Relaxed crystal structures

HoCoSi (Pnma), relaxed in revTPSS:
{"group": "Pnma", "cell": {"a": 6.85, "b": 4.133, "c": 6.671}, "sites": [["Ho", "4c", 0.02, 0.25, 0.1833], ["Co", "4c", 0.3592, 0.25, 0.9352], ["Si", "4c", 0.1939, 0.25, 0.6109]]}

HoCoSi (P4/nmm), relaxed in revTPSS:
{"group": "P4/nmm", "origin": 2, "cell": {"a": 3.88, "c": 6.601}, "sites": [["Ho", "2c", 0.25, 0.25, 0.3197], ["Co", "2a", 0.75, 0.25, 0], ["Si", "2c", 0.25, 0.25, 0.8086]]}
